Relaxed structures: Fe5Ga

Films of Fe5Ga with (100) faces were cut to different thicknesses. Each has the bulk's composition, and bare surfaces. Indices refer to the conventional cell of the ordered crystal (C2/m). On the cubic axes of the simpler crystal in which Fe and Ga aren't told apart, (100) is of the type {211}. The in-plane lattice was held at the bulk's, and all atoms relaxed.

The (100) surface of Fe5Ga (C2/m), 3.4 Å film, spin-polarized, relaxed in r2SCAN:
6
Lattice="5.0164 0 0 0 4.0784 0 0 0 15.3794" pbc="T T F"
Fe 3.559 0 6.327
Fe 1.196 0 6.814
Fe 2.477 2.039 7.69
Ga 4.985 2.039 7.69
Fe 3.757 0 8.566
Fe 1.395 0 9.052

The (100) surface of Fe5Ga (C2/m), 3.4 Å film, spin-polarized, relaxed in PBEsol:
6
Lattice="4.9253 0 0 0 4.0042 0 0 0 15.3794" pbc="T T F"
Fe 3.542 0 6.289
Fe 1.186 0 6.908
Fe 2.432 2.002 7.69
Ga 4.895 2.002 7.69
Fe 3.678 0 8.472
Fe 1.321 0 9.09

The (100) surface of Fe5Ga (C2/m), 6.9 Å film, spin-polarized, relaxed in r2SCAN:
12
Lattice="5.0164 0 0 0 4.0784 0 0 0 18.8294" pbc="T T F"
Fe 1.528 0 6.59
Fe 3.893 0 6.621
Ga 0.023 2.039 7.545
Fe 2.505 2.039 7.636
Fe 3.306 0 8.846
Fe 0.802 0 8.854
Fe 1.613 2.039 9.975
Fe 4.125 2.039 9.983
Fe 4.926 0 11.194
Ga 2.391 0 11.284
Fe 0.886 2.039 12.239
Fe 3.538 2.039 12.208

The (100) surface of Fe5Ga (C2/m), 6.9 Å film, spin-polarized, relaxed in PBEsol:
12
Lattice="4.9253 0 0 0 4.0042 0 0 0 18.8294" pbc="T T F"
Fe 1.5 0 6.665
Fe 3.843 0 6.699
Ga 0.052 2.002 7.53
Fe 2.491 2.002 7.663
Fe 0.785 0 8.866
Fe 3.235 0 8.877
Fe 1.585 2.002 9.963
Fe 4.061 2.002 9.952
Fe 4.805 0 11.166
Ga 2.319 0 11.3
Fe 3.452 2.002 12.13
Fe 0.871 2.002 12.165

The (100) surface of Fe5Ga (C2/m), 10.3 Å film, spin-polarized, relaxed in r2SCAN:
18
Lattice="5.0164 0 0 0 4.0784 0 0 0 22.2794" pbc="T T F"
Fe 1.522 0 6.554
Fe 3.891 0 6.581
Fe 2.486 2.039 7.611
Ga 5.012 2.039 7.556
Fe 0.81 0 8.815
Fe 3.324 0 8.803
Fe 1.584 2.039 9.925
Fe 4.09 2.039 10.013
Ga 2.446 0 11.14
Fe 4.954 0 11.14
Fe 0.802 2.039 12.266
Fe 3.308 2.039 12.354
Fe 1.567 0 13.476
Fe 4.082 0 13.464
Fe 2.406 2.039 14.668
Ga 4.896 2.039 14.723
Fe 1.001 0 15.698
Fe 3.369 0 15.725

The (100) surface of Fe5Ga (C2/m), 10.3 Å film, spin-polarized, relaxed in PBEsol:
18
Lattice="4.9253 0 0 0 4.0042 0 0 0 22.2794" pbc="T T F"
Fe 1.505 0 6.657
Fe 3.848 0 6.654
Ga 0.02 2.002 7.572
Fe 2.468 2.002 7.661
Fe 3.264 0 8.838
Fe 0.796 0 8.868
Fe 1.541 2.002 9.955
Fe 4.016 2.002 10.025
Ga 2.401 0 11.14
Fe 4.864 0 11.14
Fe 0.786 2.002 12.254
Fe 3.262 2.002 12.325
Fe 1.538 0 13.442
Fe 4.007 0 13.411
Fe 2.335 2.002 14.619
Ga 4.782 2.002 14.708
Fe 0.954 0 15.625
Fe 3.297 0 15.623

The (100) surface of Fe5Ga (C2/m), 13.8 Å film, spin-polarized, relaxed in r2SCAN:
24
Lattice="5.0164 0 0 0 4.0784 0 0 0 25.7294" pbc="T T F"
Fe 1.519 0 6.524
Fe 3.89 0 6.56
Ga 5.014 2.039 7.522
Fe 2.486 2.039 7.58
Fe 0.804 0 8.786
Fe 3.313 0 8.781
Fe 1.589 2.039 9.895
Fe 4.096 2.039 9.978
Ga 2.434 0 11.135
Fe 4.947 0 11.115
Fe 0.814 2.039 12.233
Fe 3.318 2.039 12.313
Fe 4.05 0 13.417
Fe 1.538 0 13.496
Fe 2.421 2.039 14.614
Ga 4.934 2.039 14.594
Fe 0.762 0 15.835
Fe 3.272 0 15.751
Fe 1.548 2.039 16.944
Fe 4.055 2.039 16.948
Fe 4.882 0 18.149
Ga 2.354 0 18.208
Fe 0.832 2.039 19.206
Fe 3.478 2.039 19.17

The (100) surface of Fe5Ga (C2/m), 13.8 Å film, spin-polarized, relaxed in PBEsol:
24
Lattice="4.9253 0 0 0 4.0042 0 0 0 25.7294" pbc="T T F"
Fe 1.509 0 6.656
Fe 3.846 0 6.657
Ga 0.027 2.002 7.567
Fe 2.476 2.002 7.657
Fe 3.265 0 8.846
Fe 0.797 0 8.866
Fe 1.548 2.002 9.949
Fe 4.022 2.002 10.019
Fe 4.852 0 11.145
Ga 2.386 0 11.158
Fe 0.801 2.002 12.234
Fe 3.259 2.002 12.325
Fe 3.976 0 13.404
Fe 1.508 0 13.495
Fe 2.382 2.002 14.585
Ga 4.848 2.002 14.572
Fe 3.212 0 15.711
Fe 0.761 0 15.781
Fe 1.512 2.002 16.864
Fe 3.97 2.002 16.883
Fe 4.758 0 18.072
Ga 2.282 0 18.162
Fe 0.8 2.002 19.073
Fe 3.388 2.002 19.073
